Relaxed structures: R-3m SnSb2Te4(0001) on Pm-3m SrTiO3(110)

5 cells of SnSb2Te4(0001) on 4 of SrTiO3(110), with [10-10] along [001]; the film is strained by +4.0% and +1.9% in the plane and −3.9% along its normal. The learned potential PET-MAD placed the film on the substrate, for up to three pairs of terminations. DFT then relaxed up to 6 Å on each side of the interface, with the rest of the substrate held and the rest of the film rigid, and the same atoms of each slab alone.

The interface (84 O, 20 Sb, 10 Sn, 28 Sr, 40 Te and 28 Ti atoms), relaxed in r2SCAN+rVV10:
210
Lattice="-7.804 0 0 -3.902 -11.0365 0 0 0 60.48" pbc="T T F"
O -9.752 -6.598 7.597
O -5.85 -6.598 7.597
O -5.85 -1.08 7.597
O -1.948 -1.08 7.597
O -7.802 -8.435 8.502
O -3.9 -8.435 8.502
O -7.802 -2.916 8.502
O -3.9 -2.916 8.502
Ti -9.754 -8.003 8.625
Ti -5.852 -8.003 8.625
Ti -5.852 -2.485 8.625
Ti -1.95 -2.485 8.625
Sr -7.802 -10.961 8.679
Sr -3.901 -10.961 8.679
Sr -7.802 -5.443 8.679
Sr -3.901 -5.443 8.679
O -9.754 -9.834 9.915
O -5.852 -9.834 9.915
O -5.852 -4.316 9.915
O -1.95 -4.316 9.915
O -9.755 -7.072 10.175
O -5.854 -7.072 10.175
O -5.854 -1.554 10.175
O -1.952 -1.554 10.175
Ti -9.753 -10.971 11.402
Ti -5.851 -10.971 11.402
Sr -7.803 -8.243 11.449
Sr -3.901 -8.243 11.449
O -7.804 -5.535 11.41
Ti -5.851 -5.453 11.402
O -3.902 -5.535 11.41
Ti -1.949 -5.453 11.402
Sr -7.803 -2.725 11.449
Sr -3.901 -2.725 11.449
O -7.804 -0.017 11.41
O -3.902 -0.017 11.41
O -9.755 -9.657 12.795
O -5.853 -9.657 12.795
O -9.755 -6.898 12.795
O -5.853 -6.898 12.795
O -5.853 -4.139 12.795
O -1.951 -4.139 12.795
O -5.853 -1.38 12.795
O -1.951 -1.38 12.795
Ti -9.755 -8.277 14.175
O -7.804 -8.277 14.175
Ti -5.853 -8.277 14.175
O -3.902 -8.277 14.175
Sr -7.804 -5.518 14.175
Sr -3.902 -5.518 14.175
O -7.804 -2.759 14.175
Ti -5.853 -2.759 14.175
O -3.902 -2.759 14.175
Ti -1.951 -2.759 14.175
Sr -3.902 0 14.175
Sr 0 0 14.175
O -9.755 -9.657 15.554
O -5.853 -9.657 15.554
O -9.755 -6.898 15.554
O -5.853 -6.898 15.554
O -5.853 -4.139 15.554
O -1.951 -4.139 15.554
O -5.853 -1.38 15.554
O -1.951 -1.38 15.554
Sr -7.804 -8.277 16.934
Sr -3.902 -8.277 16.934
O -7.804 -5.518 16.934
Ti -5.853 -5.518 16.934
O -3.902 -5.518 16.934
Ti -1.951 -5.518 16.934
Sr -7.804 -2.759 16.934
Sr -3.902 -2.759 16.934
Ti -5.853 0 16.934
O -3.902 0 16.934
Ti -1.951 0 16.934
O 0 0 16.934
O -9.755 -9.657 18.314
O -5.853 -9.657 18.314
O -9.755 -6.898 18.314
O -5.853 -6.898 18.314
O -5.853 -4.139 18.314
O -1.951 -4.139 18.314
O -5.853 -1.38 18.314
O -1.951 -1.38 18.314
Ti -9.755 -8.277 19.693
O -7.804 -8.277 19.693
Ti -5.853 -8.277 19.693
O -3.902 -8.277 19.693
Sr -7.804 -5.518 19.693
Sr -3.902 -5.518 19.693
O -7.804 -2.759 19.693
Ti -5.853 -2.759 19.693
O -3.902 -2.759 19.693
Ti -1.951 -2.759 19.693
Sr -3.902 0 19.693
Sr 0 0 19.693
O -9.75 -6.88 21.008
O -5.859 -6.879 21.006
O -5.858 -1.361 21.008
O -1.945 -1.36 21.007
O -9.76 -9.634 21.138
O -5.847 -9.633 21.139
O -5.839 -4.116 21.137
O -1.966 -4.116 21.137
Sr -7.804 -8.291 22.387
Sr -3.901 -8.276 22.416
O -7.806 -5.537 22.439
Sr -7.803 -2.761 22.404
Sr -3.902 -2.764 22.403
O -3.901 -0.048 22.44
Ti -9.757 -11.007 22.469
Ti -5.854 -11.007 22.468
O -3.903 -5.6 22.46
Ti -5.848 -5.49 22.465
Ti -1.946 -5.489 22.465
O -7.803 -0.049 22.463
O -9.701 -7.138 23.639
O -5.909 -7.141 23.634
O -5.843 -1.62 23.637
O -1.96 -1.621 23.634
O -9.744 -9.917 23.995
O -5.862 -9.919 23.995
O -5.839 -4.401 23.99
O -1.966 -4.4 23.99
Sr -3.902 -11.007 25.237
O -3.901 -8.44 25.194
Ti -9.747 -8.089 25.176
Ti -5.86 -8.089 25.174
Sr -7.803 -5.513 25.196
Sr -3.901 -5.508 25.233
O -7.804 -2.974 25.227
Ti -5.854 -2.572 25.175
Ti -1.949 -2.574 25.172
Sr -3.901 -0.007 25.221
O -7.803 -8.5 25.325
O -3.903 -2.937 25.275
O -9.764 -6.707 26.25
O -5.841 -6.702 26.239
O -1.916 -1.195 26.247
O -5.887 -1.193 26.25
Te -3.899 -9.346 28.661
Te -7.798 -7.106 28.732
Te -3.893 -4.848 28.724
Te -7.787 -2.756 28.701
Te -3.887 -0.421 28.755
Sb -9.105 -9.305 30.345
Sb -5.263 -7.088 30.259
Sb -9.09 -4.887 30.336
Sb -5.249 -2.689 30.31
Sb -1.314 -0.458 30.275
Te -6.506 -9.313 32.194
Te -6.499 -4.905 32.196
Te -2.61 -2.686 32.244
Te -6.517 -0.482 32.244
Te -2.619 -7.105 32.275
Sn -3.936 -9.31 34.08
Sn -7.838 -7.103 34.08
Sn -3.936 -4.896 34.08
Sn -7.838 -2.688 34.08
Sn -3.936 -0.481 34.08
Te -9.142 -9.312 35.889
Te -5.239 -7.105 35.889
Te -9.142 -4.898 35.889
Te -5.239 -2.691 35.889
Te -1.337 -0.483 35.889
Sb -6.549 -9.312 37.807
Sb -2.647 -7.105 37.807
Sb -6.549 -4.898 37.807
Sb -2.647 -2.69 37.807
Sb -6.549 -0.483 37.807
Te -3.953 -9.314 39.397
Te -7.855 -7.106 39.397
Te -3.953 -4.899 39.397
Te -7.855 -2.692 39.397
Te -3.953 -0.484 39.397
Te -9.115 -9.313 42.308
Te -5.213 -7.105 42.308
Te -9.115 -4.898 42.308
Te -5.213 -2.691 42.308
Te -1.311 -0.483 42.308
Sb -6.523 -9.308 43.898
Sb -2.621 -7.101 43.898
Sb -6.523 -4.894 43.898
Sb -2.621 -2.686 43.898
Sb -6.523 -0.479 43.898
Te -3.93 -9.312 45.815
Te -7.832 -7.105 45.815
Te -3.93 -4.897 45.815
Te -7.832 -2.69 45.815
Te -3.93 -0.483 45.815
Sn -9.139 -9.31 47.627
Sn -5.237 -7.103 47.627
Sn -9.139 -4.896 47.627
Sn -5.237 -2.688 47.627
Sn -1.335 -0.481 47.627
Te -6.563 -9.31 49.431
Te -2.661 -7.103 49.431
Te -6.563 -4.895 49.431
Te -2.661 -2.688 49.431
Te -6.563 -0.481 49.431
Sb -3.981 -9.305 51.368
Sb -7.883 -7.098 51.368
Sb -3.981 -4.891 51.368
Sb -7.883 -2.683 51.368
Sb -3.981 -0.476 51.368
Te -9.196 -9.31 52.967
Te -5.294 -7.102 52.967
Te -9.196 -4.895 52.967
Te -5.294 -2.688 52.967
Te -1.392 -0.481 52.967

The strained slab of R-3m SnSb2Te4(0001) alone (20 Sb, 10 Sn and 40 Te atoms), relaxed in r2SCAN+rVV10:
70
Lattice="-7.804 0 0 -3.902 -11.0365 0 0 0 38.4" pbc="T T F"
Te -3.89 -9.307 7.066
Te -7.791 -7.1 7.067
Te -3.89 -4.892 7.067
Te -7.792 -2.685 7.067
Te -3.89 -0.478 7.067
Sb -9.098 -9.303 8.662
Sb -5.195 -7.096 8.662
Sb -9.097 -4.888 8.662
Sb -5.196 -2.68 8.663
Sb -1.294 -0.473 8.662
Te -6.519 -9.308 10.587
Te -2.616 -7.101 10.587
Te -6.519 -4.894 10.587
Te -2.617 -2.687 10.587
Te -6.519 -0.479 10.586
Sn -3.943 -9.307 12.424
Sn -7.845 -7.099 12.424
Sn -3.943 -4.892 12.424
Sn -7.845 -2.685 12.424
Sn -3.943 -0.477 12.424
Te -9.148 -9.309 14.233
Te -5.246 -7.102 14.233
Te -9.148 -4.894 14.233
Te -5.246 -2.687 14.233
Te -1.344 -0.48 14.233
Sb -6.556 -9.309 16.151
Sb -2.654 -7.101 16.151
Sb -6.556 -4.894 16.151
Sb -2.654 -2.687 16.151
Sb -6.556 -0.48 16.151
Te -3.96 -9.31 17.741
Te -7.862 -7.103 17.741
Te -3.96 -4.896 17.741
Te -7.862 -2.688 17.741
Te -3.96 -0.481 17.741
Te -9.122 -9.309 20.652
Te -5.22 -7.102 20.652
Te -9.122 -4.895 20.652
Te -5.22 -2.687 20.652
Te -1.318 -0.48 20.652
Sb -6.53 -9.305 22.242
Sb -2.628 -7.098 22.242
Sb -6.53 -4.89 22.242
Sb -2.628 -2.683 22.242
Sb -6.53 -0.476 22.242
Te -3.937 -9.309 24.159
Te -7.839 -7.101 24.159
Te -3.937 -4.894 24.159
Te -7.839 -2.687 24.159
Te -3.937 -0.479 24.159
Sn -9.146 -9.307 25.971
Sn -5.244 -7.099 25.971
Sn -9.146 -4.892 25.971
Sn -5.244 -2.685 25.971
Sn -1.342 -0.477 25.971
Te -6.57 -9.306 27.776
Te -2.668 -7.099 27.776
Te -6.57 -4.892 27.776
Te -2.668 -2.685 27.776
Te -6.57 -0.477 27.776
Sb -3.988 -9.302 29.713
Sb -7.89 -7.095 29.713
Sb -3.988 -4.887 29.713
Sb -7.89 -2.68 29.713
Sb -3.988 -0.473 29.713
Te -9.203 -9.306 31.311
Te -5.301 -7.099 31.311
Te -9.203 -4.892 31.311
Te -5.301 -2.684 31.311
Te -1.399 -0.477 31.311
